Relaxed structures from a DFT study of interstitial Cu at the perfect 60° dislocation in Si (Fd-3m)

They can include metastable forms and reference structures, such as a clean host or a free molecule. Learned potentials proposed many of the starting structures, and made any amorphous part.

The defect in the dipole's cell (CuSi576, charge -1), relaxed in r2SCAN:
577
Lattice="18.2425 -18.9558 -1.0481 21.6862 18.9558 0.6063 0 0 15.3992" pbc="T T T"
Si 23.895 -0.402 -0.209
Si 26.053 0.456 -0.239
Si 17.625 -2.756 -0.066
Si 19.843 -16.19 0.025
Si 22.12 -15.393 0.032
Si 22.257 -5.923 0.046
Si 15.475 -3.589 0.006
Si 22.1 -3.557 -0.04
Si 24.31 -2.747 -0.025
Si 15.504 -15.42 0.073
Si 15.652 -13.071 0.146
Si 22.284 -13.028 0.078
Si 24.552 -12.27 0.114
Si 17.855 -12.24 0.096
Si 17.894 -9.882 0.113
Si 24.593 -9.878 0.108
Si 20.104 -9.079 0.084
Si 20.046 -6.717 0.051
Si 26.833 -6.662 0.112
Si 15.641 -5.939 0.09
Si 29.071 -3.329 0.115
Si 11.287 -3.177 0.147
Si 13.548 -9.132 0.186
Si 26.846 -9.084 0.164
Si 13.499 -6.817 0.152
Si 29.081 -5.777 0.17
Si 31.51 -2.666 0.349
Si 10.882 -0.928 0.331
Si 11.349 -9.855 0.358
Si 9.119 -6.143 0.486
Si 32.234 -0.387 0.502
Si 38.823 -0.423 0.548
Si 34.507 0.416 0.508
Si 6.904 -6.788 0.604
Si 9.13 -3.856 0.591
Si 4.971 -2.744 0.759
Si 34.974 2.745 0.753
Si 33.044 6.801 0.91
Si 5.42 -0.409 0.974
Si 7.696 0.311 1.041
Si 1.158 0.429 0.997
Si 30.82 3.933 0.979
Si 8.398 2.618 1.135
Si 30.822 6.202 1.051
Si 28.6 9.859 1.136
Si 28.696 3.139 1.327
Si 10.839 3.286 1.338
Si 10.84 5.738 1.292
Si 26.476 6.758 1.266
Si 13.082 9.053 1.307
Si 26.412 9.092 1.271
Si 24.288 13.07 1.344
Si 24.483 3.575 1.439
Si 17.678 5.913 1.42
Si 24.313 5.927 1.371
Si 13.092 6.628 1.352
Si 19.89 6.711 1.415
Si 19.831 9.075 1.391
Si 15.331 9.868 1.361
Si 22.043 9.879 1.366
Si 22.081 12.239 1.393
Si 15.366 12.266 1.357
Si 17.639 13.032 1.408
Si 24.436 15.423 1.42
Si 29.264 0.919 1.478
Si 15.625 2.726 1.484
Si 22.328 2.746 1.51
Si 17.834 3.548 1.498
Si 17.797 15.401 1.456
Si 20.085 16.197 1.478
Si 13.972 -0.454 1.67
Si 20.554 -0.41 1.702
Si 27.293 -0.29 1.705
Si 16.113 0.39 1.652
Si 22.739 0.403 1.691
Si 18.753 -3.562 1.876
Si 25.547 -3.496 1.93
Si 14.37 -2.803 1.925
Si 20.937 -2.757 1.86
Si 16.536 -16.23 1.98
Si 18.769 -15.388 1.956
Si 18.941 -13.029 2.011
Si 21.177 -12.23 2.002
Si 21.224 -9.863 2.009
Si 16.803 -9.087 2.044
Si 23.461 -9.076 2.021
Si 16.738 -6.735 2.015
Si 23.421 -6.696 1.981
Si 18.921 -5.921 1.967
Si 25.657 -5.883 2.015
Si 27.797 -2.62 1.984
Si 14.602 -12.247 2.083
Si 14.621 -9.912 2.105
Si 27.972 -9.929 2.107
Si 30.219 -6.629 2.125
Si 12.431 -6.179 2.13
Si 12.356 -3.898 2.052
Si 32.505 -5.891 2.243
Si 10.237 -9.148 2.32
Si 32.63 -3.508 2.282
Si 34.963 -2.756 2.35
Si 10.224 -6.85 2.376
Si 35.484 -0.426 2.452
Si 37.76 0.394 2.467
Si 31.374 0.686 2.451
Si 5.854 -5.964 2.553
Si 8.109 -2.95 2.552
Si 5.92 -3.635 2.653
Si 34.019 3.636 2.705
Si 10.834 -0.892 2.777
Si 31.826 2.963 2.794
Si 34.086 5.964 2.796
Si 2.193 -0.395 2.915
Si 4.474 0.407 2.948
Si 8.553 -0.667 2.963
Si 4.96 2.744 3.003
Si 29.712 6.867 3.009
Si 7.301 3.465 3.064
Si 7.423 5.855 3.095
Si 29.692 9.162 3.055
Si 27.55 6.064 3.219
Si 9.71 6.595 3.195
Si 11.957 9.895 3.213
Si 25.316 9.917 3.194
Si 25.336 12.25 3.246
Si 12.148 2.624 3.317
Si 27.639 3.745 3.314
Si 14.286 5.874 3.297
Si 21.014 5.919 3.343
Si 16.519 6.694 3.33
Si 23.201 6.727 3.295
Si 16.475 9.075 3.295
Si 23.136 9.082 3.282
Si 18.713 9.866 3.315
Si 18.755 12.236 3.329
Si 20.997 13.034 3.328
Si 19.001 2.751 3.441
Si 25.567 2.792 3.389
Si 14.396 3.493 3.374
Si 21.186 3.559 3.417
Si 21.164 15.395 3.39
Si 23.412 16.227 3.374
Si 12.684 0.306 3.497
Si 17.227 -0.419 3.616
Si 23.944 -0.389 3.64
Si 19.394 0.404 3.599
Si 26.122 0.479 3.618
Si 22.108 -3.55 3.804
Si 17.63 -2.762 3.789
Si 24.324 -2.738 3.82
Si 19.827 -16.195 3.87
Si 15.501 -15.423 3.925
Si 22.107 -15.393 3.877
Si 22.277 -13.027 3.925
Si 17.857 -12.242 3.947
Si 20.106 -9.078 3.932
Si 20.05 -6.714 3.895
Si 15.638 -5.95 3.944
Si 22.263 -5.918 3.891
Si 15.483 -3.596 3.851
Si 11.21 -2.991 3.861
Si 15.651 -13.069 3.989
Si 24.548 -12.266 3.959
Si 17.896 -9.883 3.961
Si 24.594 -9.873 3.955
Si 26.848 -9.077 4.01
Si 26.839 -6.652 3.963
Si 29.09 -5.767 4.023
Si 29.091 -3.314 3.971
Si 13.549 -9.174 4.063
Si 13.51 -6.864 4.055
Si 11.343 -9.894 4.208
Si 31.521 -2.649 4.2
Si 9.128 -6.087 4.328
Si 32.196 -0.338 4.336
Si 9.124 -3.79 4.418
Si 38.792 -0.426 4.383
Si 34.49 0.408 4.399
Si 6.911 -6.742 4.456
Si 4.992 -2.748 4.629
Si 34.967 2.742 4.598
Si 1.121 0.422 4.827
Si 30.831 3.795 4.782
Si 33.031 6.754 4.753
Si 5.519 -0.423 4.873
Si 30.817 6.093 4.873
Si 7.866 0.289 4.983
Si 8.431 2.624 4.997
Si 28.594 9.908 5
Si 10.848 5.744 5.147
Si 26.421 6.875 5.105
Si 26.387 9.183 5.115
Si 28.727 2.994 5.249
Si 10.856 3.295 5.198
Si 24.3 5.945 5.22
Si 13.098 6.632 5.203
Si 13.086 9.056 5.158
Si 19.828 9.081 5.244
Si 15.341 9.854 5.218
Si 22.043 9.883 5.217
Si 15.385 12.243 5.22
Si 22.079 12.245 5.248
Si 24.293 13.062 5.2
Si 15.614 2.726 5.329
Si 17.829 3.544 5.345
Si 24.452 3.588 5.3
Si 17.674 5.913 5.27
Si 19.887 6.714 5.265
Si 17.652 13.02 5.263
Si 17.816 15.386 5.317
Si 24.446 15.42 5.285
Si 20.096 16.19 5.33
Si 22.304 2.757 5.358
Si 13.84 -0.5 5.49
Si 20.558 -0.409 5.532
Si 16.008 0.378 5.483
Si 22.726 0.413 5.512
Si 27.243 -0.326 5.625
Si 18.757 -3.567 5.726
Si 20.939 -2.757 5.705
Si 16.533 -16.231 5.835
Si 18.768 -15.397 5.81
Si 23.413 -6.704 5.83
Si 18.928 -5.925 5.816
Si 12.283 -3.732 5.813
Si 25.536 -3.51 5.78
Si 14.371 -2.808 5.762
Si 27.781 -2.643 5.836
Si 18.938 -13.036 5.863
Si 14.608 -12.271 5.938
Si 21.174 -12.236 5.854
Si 21.22 -9.869 5.859
Si 16.804 -9.089 5.893
Si 23.457 -9.083 5.871
Si 16.744 -6.736 5.864
Si 12.382 -6.057 5.944
Si 25.647 -5.892 5.866
Si 14.634 -9.945 5.964
Si 27.972 -9.923 5.955
Si 30.223 -6.624 5.977
Si 32.512 -5.89 6.089
Si 32.637 -3.507 6.127
Si 10.241 -9.139 6.155
Si 10.215 -6.836 6.212
Si 34.977 -2.76 6.206
Si 35.51 -0.433 6.317
Si 37.774 0.385 6.327
Si 31.381 0.663 6.251
Si 29.087 0.892 6.318
Si 5.869 -5.95 6.418
Si 8.172 -2.946 6.428
Si 5.965 -3.62 6.522
Si 34.02 3.628 6.558
Si 34.087 5.955 6.646
Si 31.83 2.944 6.653
Si 2.136 -0.391 6.752
Si 4.413 0.418 6.76
Si 4.948 2.747 6.845
Si 29.72 6.846 6.825
Si 8.76 -0.723 6.922
Si 7.295 3.478 6.903
Si 7.419 5.864 6.939
Si 29.704 9.148 6.883
Si 27.577 3.909 7.049
Si 27.505 6.189 7.022
Si 9.707 6.6 7.042
Si 14.285 5.866 7.149
Si 23.135 9.089 7.136
Si 11.959 9.899 7.063
Si 25.315 9.928 7.071
Si 25.346 12.261 7.112
Si 12.153 2.591 7.176
Si 25.571 2.796 7.22
Si 14.396 3.481 7.228
Si 21.012 5.921 7.195
Si 16.519 6.688 7.187
Si 23.197 6.734 7.15
Si 16.475 9.069 7.156
Si 18.71 9.867 7.174
Si 18.749 12.24 7.197
Si 20.991 13.036 7.187
Si 23.39 16.226 7.225
Si 18.993 2.751 7.291
Si 21.176 3.561 7.272
Si 21.146 15.399 7.257
Si 17.215 -0.417 7.429
Si 12.75 0.278 7.423
Si 19.389 0.402 7.425
Si 23.819 -0.399 7.482
Si 25.96 0.441 7.456
Si 17.622 -2.758 7.631
Si 19.828 -16.195 7.73
Si 22.11 -15.398 7.733
Si 20.044 -6.72 7.747
Si 22.254 -5.924 7.74
Si 15.472 -3.593 7.704
Si 22.096 -3.559 7.651
Si 24.302 -2.739 7.663
Si 15.503 -15.431 7.785
Si 15.649 -13.079 7.849
Si 22.279 -13.031 7.777
Si 24.55 -12.271 7.812
Si 17.852 -12.245 7.798
Si 17.892 -9.887 7.811
Si 24.593 -9.878 7.806
Si 20.102 -9.082 7.783
Si 13.497 -6.825 7.849
Si 26.834 -6.657 7.812
Si 15.638 -5.944 7.787
Si 29.081 -3.317 7.819
Si 11.289 -3.175 7.847
Si 13.544 -9.143 7.881
Si 26.847 -9.081 7.861
Si 29.084 -5.77 7.874
Si 31.517 -2.655 8.033
Si 10.886 -0.926 8.032
Si 11.346 -9.874 8.05
Si 32.236 -0.36 8.13
Si 9.121 -6.138 8.188
Si 6.906 -6.784 8.309
Si 9.133 -3.852 8.292
Si 38.757 -0.412 8.281
Si 34.497 0.399 8.258
Si 34.973 2.732 8.447
Si 4.97 -2.743 8.464
Si 30.834 3.833 8.626
Si 33.04 6.777 8.593
Si 5.42 -0.408 8.677
Si 7.697 0.312 8.741
Si 1.119 0.424 8.708
Si 29.018 0.944 8.738
Si 30.83 6.123 8.711
Si 8.398 2.617 8.834
Si 28.598 9.864 8.846
Si 28.648 3.196 8.939
Si 10.841 3.285 9.037
Si 10.841 5.737 8.99
Si 26.43 6.842 8.992
Si 13.083 9.05 9.006
Si 26.39 9.153 8.987
Si 24.456 3.583 9.138
Si 17.678 5.912 9.123
Si 24.297 5.938 9.072
Si 13.094 6.627 9.05
Si 19.89 6.712 9.119
Si 19.831 9.076 9.096
Si 15.335 9.86 9.073
Si 22.042 9.88 9.071
Si 22.08 12.241 9.098
Si 15.371 12.257 9.083
Si 17.639 13.037 9.131
Si 24.288 13.067 9.055
Si 24.435 15.421 9.128
Si 15.625 2.725 9.185
Si 22.304 2.753 9.208
Si 17.834 3.547 9.201
Si 17.784 15.412 9.207
Si 20.076 16.2 9.203
Si 13.976 -0.456 9.371
Si 20.518 -0.413 9.397
Si 27.187 -0.297 9.4
Si 16.117 0.388 9.353
Si 22.685 0.408 9.385
Si 18.749 -3.566 9.572
Si 25.523 -3.505 9.618
Si 14.371 -2.806 9.625
Si 20.931 -2.759 9.554
Si 16.52 -16.231 9.704
Si 18.758 -15.395 9.664
Si 18.935 -13.033 9.714
Si 21.172 -12.235 9.702
Si 21.219 -9.868 9.707
Si 16.797 -9.093 9.742
Si 23.454 -9.084 9.719
Si 16.734 -6.74 9.713
Si 23.41 -6.704 9.676
Si 18.918 -5.925 9.665
Si 25.64 -5.894 9.71
Si 27.758 -2.627 9.669
Si 14.587 -12.26 9.781
Si 14.613 -9.923 9.802
Si 27.967 -9.936 9.804
Si 30.206 -6.643 9.827
Si 12.431 -6.185 9.828
Si 12.357 -3.903 9.75
Si 31.094 0.678 9.856
Si 10.24 -9.159 10.013
Si 32.486 -5.874 9.953
Si 32.563 -3.481 10.004
Si 10.226 -6.859 10.072
Si 34.909 -2.724 10.095
Si 37.685 0.391 10.224
Si 5.855 -5.963 10.257
Si 8.111 -2.949 10.253
Si 35.369 -0.38 10.264
Si 5.923 -3.634 10.354
Si 33.995 3.595 10.4
Si 10.838 -0.895 10.477
Si 31.802 2.857 10.47
Si 34.068 5.931 10.483
Si 2.185 -0.395 10.614
Si 4.469 0.408 10.647
Si 8.558 -0.667 10.662
Si 4.956 2.743 10.702
Si 29.735 6.818 10.685
Si 29.704 9.124 10.742
Si 7.299 3.462 10.762
Si 7.42 5.851 10.793
Si 27.622 3.782 10.926
Si 27.545 6.09 10.891
Si 9.707 6.589 10.892
Si 11.954 9.886 10.91
Si 25.313 9.923 10.927
Si 12.149 2.623 11.018
Si 14.286 5.872 10.997
Si 21.013 5.918 11.049
Si 16.52 6.689 11.036
Si 23.198 6.727 11.004
Si 16.475 9.069 11.005
Si 23.135 9.082 10.988
Si 18.713 9.862 11.022
Si 18.756 12.231 11.042
Si 25.336 12.254 10.964
Si 20.996 13.031 11.035
Si 18.999 2.749 11.147
Si 25.561 2.793 11.071
Si 14.397 3.491 11.075
Si 21.184 3.558 11.126
Si 21.165 15.392 11.103
Si 23.41 16.225 11.081
Si 12.687 0.305 11.198
Si 17.226 -0.421 11.323
Si 23.875 -0.399 11.322
Si 19.393 0.402 11.31
Si 26.027 0.461 11.297
Si 22.1 -3.555 11.5
Si 17.632 -2.764 11.49
Si 24.31 -2.743 11.515
Si 19.833 -16.191 11.571
Si 22.108 -15.39 11.577
Si 15.539 -15.342 11.639
Si 22.273 -13.03 11.624
Si 17.873 -12.213 11.649
Si 20.111 -9.069 11.632
Si 20.05 -6.71 11.594
Si 15.637 -5.953 11.644
Si 22.26 -5.919 11.59
Si 15.484 -3.599 11.551
Si 11.211 -2.995 11.56
Si 15.672 -13.015 11.696
Si 24.541 -12.278 11.658
Si 17.904 -9.864 11.662
Si 24.577 -9.894 11.653
Si 26.825 -9.113 11.708
Si 26.792 -6.708 11.659
Si 29.021 -5.853 11.72
Si 28.959 -3.447 11.652
Si 13.546 -9.18 11.761
Si 13.509 -6.869 11.754
Si 11.341 -9.908 11.904
Si 31.269 -2.732 11.868
Si 31.089 -0.387 11.903
Si 9.13 -6.095 12.024
Si 6.916 -6.758 12.149
Si 9.126 -3.795 12.116
Si 38.801 -0.432 12.083
Si 34.464 0.621 12.233
Si 4.996 -2.746 12.328
Si 35.021 2.861 12.334
Si 33.034 6.738 12.446
Si 1.123 0.432 12.525
Si 30.855 3.741 12.456
Si 5.524 -0.422 12.568
Si 30.833 6.048 12.564
Si 7.869 0.29 12.679
Si 8.432 2.624 12.696
Si 28.754 2.908 12.741
Si 28.603 9.888 12.687
Si 10.846 5.742 12.846
Si 26.454 6.825 12.827
Si 26.405 9.144 12.829
Si 10.855 3.293 12.896
Si 24.311 5.939 12.922
Si 13.095 6.629 12.902
Si 13.082 9.051 12.857
Si 19.831 9.073 12.946
Si 15.332 9.859 12.919
Si 22.044 9.878 12.922
Si 22.083 12.24 12.949
Si 15.371 12.252 12.921
Si 24.295 13.064 12.911
Si 29.232 0.612 12.956
Si 15.613 2.724 13.033
Si 24.468 3.584 12.996
Si 17.675 5.907 12.974
Si 19.888 6.707 12.971
Si 17.64 13.022 12.965
Si 17.799 15.389 13.024
Si 24.452 15.421 12.989
Si 20.084 16.19 13.033
Si 22.318 2.751 13.061
Si 17.83 3.54 13.051
Si 13.84 -0.502 13.193
Si 20.567 -0.41 13.249
Si 16.009 0.376 13.189
Si 22.738 0.408 13.232
Si 27.168 -0.369 13.256
Si 18.759 -3.567 13.428
Si 20.943 -2.759 13.409
Si 16.546 -16.225 13.53
Si 18.776 -15.391 13.511
Si 23.401 -6.714 13.532
Si 18.928 -5.925 13.517
Si 12.282 -3.737 13.513
Si 25.504 -3.537 13.483
Si 14.371 -2.811 13.462
Si 27.732 -2.681 13.532
Cu 32.509 0.571 13.525
Si 18.941 -13.031 13.563
Si 14.589 -12.273 13.644
Si 21.176 -12.236 13.555
Si 21.217 -9.87 13.56
Si 16.8 -9.09 13.595
Si 23.452 -9.091 13.572
Si 16.743 -6.736 13.566
Si 12.38 -6.062 13.643
Si 25.632 -5.916 13.566
Si 14.626 -9.945 13.668
Si 27.967 -9.929 13.655
Si 30.208 -6.637 13.671
Si 32.486 -5.856 13.771
Si 32.575 -3.449 13.783
Si 10.24 -9.152 13.852
Si 10.214 -6.846 13.91
Si 34.946 -2.72 13.885
Si 35.559 -0.412 14.002
Si 37.807 0.382 14.024
Si 5.873 -5.956 14.11
Si 8.173 -2.949 14.125
Si 5.967 -3.625 14.217
Si 33.953 3.616 14.292
Si 2.154 -0.387 14.439
Si 31.717 2.935 14.435
Si 34.057 5.948 14.363
Si 4.423 0.421 14.453
Si 4.954 2.749 14.542
Si 29.736 6.821 14.514
Si 8.758 -0.725 14.62
Si 7.298 3.478 14.603
Si 7.418 5.862 14.639
Si 29.702 9.128 14.573
Si 27.686 3.697 14.713
Si 27.568 6.023 14.702
Si 9.706 6.597 14.743
Si 14.281 5.865 14.85
Si 23.142 9.081 14.836
Si 11.956 9.893 14.763
Si 25.328 9.906 14.775
Si 25.354 12.246 14.813
Si 30.504 0.868 14.865
Si 12.15 2.591 14.876
Si 25.594 2.782 14.915
Si 14.393 3.481 14.928
Si 21.02 5.915 14.897
Si 16.515 6.687 14.884
Si 23.207 6.726 14.851
Si 16.472 9.067 14.85
Si 18.708 9.861 14.869
Si 18.75 12.23 14.885
Si 20.99 13.031 14.882
Si 21.155 15.392 14.944
Si 23.392 16.233 14.919
Si 19.003 2.749 14.994
Si 21.19 3.554 14.975
Si 17.222 -0.415 15.136
Si 12.746 0.277 15.122
Si 19.4 0.402 15.137
